Relaxed structures from a DFT study of the aqueous oxidation of the Ge-Ge bond of GeH(GeH3)(SiH3)-GeH3 (a cluster model of SiGe) by HO2⁻; 3 further explicit waters, one-step oxidation

They can include metastable forms and fragments. Learned potentials proposed many of the starting structures.

The reactants' complex (3 Ge, 17 H, 5 O and 1 Si atoms, charge -1, singlet), relaxed in B3LYP-D4 in a continuum of water:
26
pbc="F F F"
Si 0.796 0.841 -2.123
Ge 2.095 -0.589 -0.716
Ge 1.833 -2.937 -1.33
Ge 1.712 -0.333 1.678
O -1.801 0.813 0.85
O -2.103 0.597 2.265
O -0.342 2.993 0.858
O -4.053 1.766 -0.126
O -1.876 -1.607 -0.18
H 1.054 0.484 -3.545
H 1.187 2.261 -1.928
H -0.658 0.704 -1.866
H 3.581 -0.227 -0.972
H 0.417 -3.447 -0.989
H 2.064 -3.144 -2.843
H 2.849 -3.81 -0.562
H 0.388 -0.997 2.109
H 1.681 1.147 2.113
H 2.855 -1.028 2.451
H -1.308 0.133 2.582
H -0.886 2.143 0.849
H 0.55 2.704 1.097
H -4.069 2.704 0.113
H -3.191 1.416 0.262
H -0.959 -1.909 -0.251
H -1.817 -0.679 0.207

The products' complex (3 Ge, 17 H, 5 O and 1 Si atoms, charge -1, singlet), relaxed in B3LYP-D4 in a continuum of water:
26
pbc="F F F"
Si 2.285 0.783 1.177
Ge -0.064 0.547 1.633
Ge -0.609 -1.651 2.57
Ge 0.279 -2.132 -1.743
O -1.009 0.832 0.144
O 0.006 -0.355 -1.926
O 1.424 1.933 -2.498
O -0.469 3.188 -0.835
O -3.105 -0.737 -0.08
H 2.734 -0.165 0.125
H 2.605 2.164 0.723
H 3.077 0.512 2.409
H -0.459 1.622 2.691
H -2.028 -1.669 3.182
H -0.548 -2.76 1.5
H 0.383 -2.033 3.695
H -1.057 -2.801 -1.366
H 1.339 -2.382 -0.655
H 0.77 -2.592 -3.125
H -0.393 0.076 -1.089
H -2.73 -1.556 -0.437
H 1.031 1.036 -2.382
H -0.73 2.285 -0.444
H -1.246 3.486 -1.33
H -2.307 -0.125 0.021
H 0.818 2.493 -1.962
